Relaxed crystal structures

Ti5Os (Cmmm), relaxed in r2SCAN:
{"group": "Cmmm", "cell": {"a": 4.511, "b": 14.013, "c": 3.1}, "sites": [["Ti", "2a", 0, 0, 0], ["Ti", "4i", 0, 0.3532, 0], ["Ti", "4j", 0, 0.1786, 0.5], ["Os", "2c", 0.5, 0, 0.5]]}

TiTcGa (I4mm), relaxed in r2SCAN:
{"group": "I4mm", "cell": {"a": 3.244, "c": 8.446}, "sites": [["Ti", "2a", 0, 0, 0], ["Tc", "2a", 0, 0, 0.3442], ["Ga", "2a", 0, 0, 0.6779]]}

TiRuGa (I4mm), no spin, relaxed in r2SCAN:
{"group": "I4mm", "cell": {"a": 3.156, "c": 8.752}, "sites": [["Ti", "2a", 0, 0, 0], ["Ru", "2a", 0, 0, 0.3465], ["Ga", "2a", 0, 0, 0.6786]]}

TiNb2 (C2/m), relaxed in r2SCAN:
{"group": "C2/m", "cell": {"a": 13.285, "b": 3.349, "c": 4.786, "beta": 94.2}, "sites": [["Ti", "4i", 0.085, 0, 0.2137], ["Nb", "4i", 0.2449, 0, 0.7491], ["Nb", "4i", 0.4213, 0, 0.2757]]}

Nb (Im-3m), no spin, relaxed in r2SCAN:
{"group": "Im-3m", "cell": {"a": 3.302}, "sites": [["Nb", "2a", 0, 0, 0]]}

TiNb2 (Cmcm), relaxed in PBEsol:
{"group": "Cmcm", "cell": {"a": 3.298, "b": 13.131, "c": 4.736}, "sites": [["Ti", "4c", 0, 0.0835, 0.25], ["Nb", "4c", 0, 0.4166, 0.25], ["Nb", "4c", 0, 0.754, 0.25]]}

Ti2W (P-3m1), relaxed in r2SCAN:
{"group": "P-3m1", "cell": {"a": 4.478, "c": 2.823}, "sites": [["Ti", "2d", "1/3", "2/3", 0.2995], ["W", "1a", 0, 0, 0]]}

Ti2W (P-3m1), no spin, relaxed in r2SCAN:
{"group": "P-3m1", "cell": {"a": 4.486, "c": 2.805}, "sites": [["Ti", "2d", "1/3", "2/3", 0.2947], ["W", "1a", 0, 0, 0]]}

TiTaNb (Fmm2), relaxed in r2SCAN:
{"group": "Fmm2", "cell": {"a": 3.319, "b": 4.557, "c": 14.109}, "sites": [["Ti", "4a", 0, 0, 0], ["Ta", "4a", 0, 0, 0.3348], ["Nb", "4a", 0, 0, 0.6676]]}

Ti4PdZn (P4/mmm), relaxed in r2SCAN:
{"group": "P4/mmm", "cell": {"a": 3.068, "c": 10.188}, "sites": [["Ti", "2g", 0, 0, 0.3365], ["Ti", "2h", 0.5, 0.5, 0.1643], ["Pd", "1a", 0, 0, 0], ["Zn", "1d", 0.5, 0.5, 0.5]]}

Ga2Ti7O6 (C2/m), relaxed in r2SCAN:
{"group": "C2/m", "cell": {"a": 17.243, "b": 2.964, "c": 7.213, "beta": 105.86}, "sites": [["Ga", "4i", 0.0619, 0, 0.6874], ["Ti", "2a", 0, 0, 0], ["Ti", "4i", 0.2101, 0, 0.6541], ["Ti", "4i", 0.3385, 0, 0.0394], ["Ti", "4i", 0.4259, 0, 0.6194], ["O", "4i", 0.2343, 0, 0.1475], ["O", "4i", 0.3108, 0, 0.5414], ["O", "4i", 0.4193, 0, 0.8831]]}

TiAs2 (Pnnm), relaxed in r2SCAN:
{"group": "Pnnm", "cell": {"a": 8.936, "b": 13.234, "c": 3.49}, "sites": [["Ti", "4g", 0.0173, 0.2474, 0], ["Ti", "4g", 0.1725, 0.9927, 0], ["As", "4g", 0.1136, 0.4419, 0], ["As", "4g", 0.276, 0.8026, 0], ["As", "4g", 0.332, 0.164, 0], ["As", "4g", 0.4886, 0.5997, 0]]}

TiSb2 (I4/mcm), relaxed in r2SCAN:
{"group": "I4/mcm", "cell": {"a": 6.695, "c": 5.804}, "sites": [["Ti", "4a", 0, 0, 0.25], ["Sb", "8h", 0.1518, 0.6518, 0]]}

TiBi2 (I4/mcm), relaxed in r2SCAN:
{"group": "I4/mcm", "cell": {"a": 7.036, "c": 5.923}, "sites": [["Ti", "4a", 0, 0, 0.25], ["Bi", "8h", 0.1572, 0.6572, 0]]}

Ti8Ru7Al15 (Imm2), no spin, relaxed in r2SCAN:
{"group": "Imm2", "cell": {"a": 8.59, "b": 8.612, "c": 12.179}, "sites": [["Ti", "2a", 0, 0, 0], ["Ti", "2a", 0, 0, 0.4385], ["Ti", "4c", 0.242, 0, 0.6028], ["Ti", "8e", 0.2231, 0.2145, 0.2276], ["Ru", "2a", 0, 0, 0.7231], ["Ru", "2b", 0, 0.5, 0.2224], ["Ru", "2b", 0, 0.5, 0.7242], ["Ru", "8e", 0.2501, 0.2493, 0.4734], ["Al", "2a", 0, 0, 0.2194], ["Al", "4c", 0.2443, 0, 0.8439], ["Al", "4c", 0.3068, 0, 0.0697], ["Al", "4c", 0.3129, 0, 0.3806], ["Al", "4d", 0, 0.2424, 0.8461], ["Al", "4d", 0, 0.2428, 0.6011], ["Al", "4d", 0, 0.305, 0.0715], ["Al", "4d", 0, 0.3107, 0.378]]}
